Relaxed structures from a DFT study of an adlayer of atomic Si on Co(0001)

They can include metastable forms and reference structures, such as a clean host or a free molecule. Learned potentials proposed many of the starting structures, and made any amorphous part.

A slab (Co64Si14, net moment 95.4 μB), relaxed in rev-vdW-DF2 with the first 32 atoms held:
78
Lattice="9.913 0 0 -4.9565 8.5849 0 0 0 20" pbc="T T F"
Co 0 1.431 6
Co 2.478 1.431 6
Co 4.957 1.431 6
Co 7.435 1.431 6
Co -1.239 3.577 6
Co 1.239 3.577 6
Co 3.717 3.577 6
Co 6.196 3.577 6
Co -2.478 5.723 6
Co 0 5.723 6
Co 2.478 5.723 6
Co 4.957 5.723 6
Co -3.717 7.87 6
Co -1.239 7.87 6
Co 1.239 7.87 6
Co 3.717 7.87 6
Co 1.239 0.715 8.001
Co 3.717 0.715 8.001
Co 6.196 0.715 8.001
Co 8.674 0.715 8.001
Co 0 2.862 8.001
Co 2.478 2.862 8.001
Co 4.957 2.862 8.001
Co 7.435 2.862 8.001
Co -1.239 5.008 8.001
Co 1.239 5.008 8.001
Co 3.717 5.008 8.001
Co 6.196 5.008 8.001
Co -2.478 7.154 8.001
Co 0 7.154 8.001
Co 2.478 7.154 8.001
Co 4.957 7.154 8.001
Co 0.017 1.448 10.011
Co 4.958 1.43 9.981
Co 7.417 1.43 9.963
Co 2.46 1.457 10.041
Co -1.218 3.572 10.01
Co 3.685 3.58 10.041
Co 6.189 3.596 9.985
Co -2.479 5.724 10.042
Co 0.015 5.707 10.01
Co 2.472 5.7 10.011
Co -1.259 7.866 9.985
Co 1.231 7.885 9.963
Co 3.739 7.857 9.963
Co 1.241 3.576 10.127
Co 4.951 5.729 10.069
Co -3.725 7.871 10.069
Co 3.724 0.713 11.907
Co 8.652 0.702 11.853
Co 4.962 2.857 11.907
Co 7.418 2.862 11.889
Co -0.009 7.168 11.889
Co 2.478 7.18 11.853
Co 6.19 0.719 12.024
Co -1.231 5.003 12.015
Co 6.206 4.999 12.024
Co -2.466 7.149 12.024
Co 1.243 0.712 12.088
Co -0.035 2.832 12.136
Co 3.722 5.006 12.088
Co 1.248 5.053 12.137
Co 4.936 7.166 12.083
Co 2.486 2.857 12.258
Si 6.225 2.256 13.809
Si -0.08 8.505 13.809
Si 2.575 8.529 13.777
Si -0.294 1.168 13.889
Si -1.532 3.424 13.947
Si -0.014 6.053 13.947
Si 2.559 6.11 13.889
Si 2.753 1.108 13.973
Si 4.135 3.501 13.973
Si 0.983 3.725 14.01
Si -2.404 5.68 13.98
Si 4.987 5.723 14.024
Si -3.702 7.844 14.024
Si 2.525 2.836 15.61

A slab (Co64Si16, net moment 92.4 μB), relaxed in rev-vdW-DF2 with the first 32 atoms held:
80
Lattice="9.913 0 0 -4.9565 8.5849 0 0 0 20" pbc="T T F"
Co 0 1.431 6
Co 2.478 1.431 6
Co 4.957 1.431 6
Co 7.435 1.431 6
Co -1.239 3.577 6
Co 1.239 3.577 6
Co 3.717 3.577 6
Co 6.196 3.577 6
Co -2.478 5.723 6
Co 0 5.723 6
Co 2.478 5.723 6
Co 4.957 5.723 6
Co -3.717 7.87 6
Co -1.239 7.87 6
Co 1.239 7.87 6
Co 3.717 7.87 6
Co 1.239 0.715 8.001
Co 3.717 0.715 8.001
Co 6.196 0.715 8.001
Co 8.674 0.715 8.001
Co 0 2.862 8.001
Co 2.478 2.862 8.001
Co 4.957 2.862 8.001
Co 7.435 2.862 8.001
Co -1.239 5.008 8.001
Co 1.239 5.008 8.001
Co 3.717 5.008 8.001
Co 6.196 5.008 8.001
Co -2.478 7.154 8.001
Co 0 7.154 8.001
Co 2.478 7.154 8.001
Co 4.957 7.154 8.001
Co -0.004 1.434 10.008
Co 2.473 1.434 10.008
Co 4.951 1.434 10.007
Co 7.43 1.434 10.007
Co -1.244 3.58 10.007
Co 1.234 3.58 10.008
Co 3.712 3.58 10.008
Co 6.191 3.58 10.007
Co -2.483 5.726 10.008
Co -0.005 5.726 10.008
Co 2.473 5.726 10.008
Co 4.952 5.726 10.008
Co -3.722 7.872 10.008
Co -1.244 7.872 10.008
Co 1.234 7.872 10.007
Co 3.713 7.872 10.008
Co 1.236 0.717 11.992
Co 3.714 0.717 11.991
Co 6.192 0.717 11.99
Co 8.67 0.717 11.991
Co -0.003 2.864 11.992
Co 2.475 2.864 11.992
Co 4.953 2.863 11.991
Co 7.431 2.864 11.991
Co -1.243 5.01 11.992
Co 1.236 5.01 11.992
Co 3.714 5.01 11.992
Co 6.192 5.01 11.992
Co -2.482 7.156 11.992
Co -0.003 7.156 11.992
Co 2.475 7.156 11.992
Co 4.953 7.156 11.992
Si -0.009 1.436 13.948
Si 2.469 1.436 13.948
Si 4.947 1.436 13.945
Si 7.425 1.436 13.945
Si -1.249 3.583 13.948
Si 1.23 3.582 13.948
Si 3.708 3.582 13.948
Si 6.186 3.582 13.947
Si -2.488 5.729 13.948
Si -0.01 5.728 13.948
Si 2.469 5.729 13.948
Si 4.947 5.728 13.948
Si -3.727 7.875 13.948
Si -1.249 7.875 13.948
Si 1.229 7.875 13.948
Si 3.708 7.875 13.948

A slab (Co64Si16, net moment 92.6 μB), relaxed in rev-vdW-DF2 with the first 32 atoms held:
80
Lattice="9.913 0 0 -4.9565 8.5849 0 0 0 20" pbc="T T F"
Co 0 1.431 6
Co 2.478 1.431 6
Co 4.957 1.431 6
Co 7.435 1.431 6
Co -1.239 3.577 6
Co 1.239 3.577 6
Co 3.717 3.577 6
Co 6.196 3.577 6
Co -2.478 5.723 6
Co 0 5.723 6
Co 2.478 5.723 6
Co 4.957 5.723 6
Co -3.717 7.87 6
Co -1.239 7.87 6
Co 1.239 7.87 6
Co 3.717 7.87 6
Co 1.239 0.715 8.001
Co 3.717 0.715 8.001
Co 6.196 0.715 8.001
Co 8.674 0.715 8.001
Co 0 2.862 8.001
Co 2.478 2.862 8.001
Co 4.957 2.862 8.001
Co 7.435 2.862 8.001
Co -1.239 5.008 8.001
Co 1.239 5.008 8.001
Co 3.717 5.008 8.001
Co 6.196 5.008 8.001
Co -2.478 7.154 8.001
Co 0 7.154 8.001
Co 2.478 7.154 8.001
Co 4.957 7.154 8.001
Co -0.005 1.434 10.005
Co 2.473 1.434 10.005
Co 4.951 1.434 10.005
Co 7.43 1.434 10.005
Co -1.244 3.58 10.005
Co 1.234 3.58 10.005
Co 3.712 3.58 10.005
Co 6.19 3.58 10.005
Co -2.483 5.727 10.005
Co -0.005 5.727 10.005
Co 2.473 5.726 10.005
Co 4.951 5.727 10.005
Co -3.723 7.873 10.005
Co -1.244 7.872 10.005
Co 1.234 7.872 10.005
Co 3.712 7.872 10.005
Co 1.233 0.719 11.986
Co 3.712 0.719 11.985
Co 6.19 0.719 11.985
Co 8.668 0.719 11.985
Co -0.006 2.865 11.986
Co 2.473 2.865 11.986
Co 4.951 2.865 11.985
Co 7.429 2.865 11.984
Co -1.245 5.011 11.986
Co 1.234 5.011 11.986
Co 3.712 5.011 11.986
Co 6.19 5.011 11.985
Co -2.484 7.157 11.986
Co -0.006 7.157 11.986
Co 2.473 7.157 11.986
Co 4.951 7.157 11.986
Si 2.477 0.001 13.946
Si 4.955 0.001 13.946
Si 7.433 0.001 13.946
Si 9.911 0.001 13.946
Si -1.24 2.147 13.944
Si 1.238 2.147 13.946
Si 3.716 2.147 13.944
Si 6.194 2.147 13.944
Si -2.479 4.293 13.944
Si -0.001 4.293 13.946
Si 2.477 4.293 13.946
Si 4.955 4.293 13.945
Si -1.241 6.44 13.946
Si 1.238 6.439 13.946
Si 3.716 6.439 13.946
Si 6.194 6.439 13.946
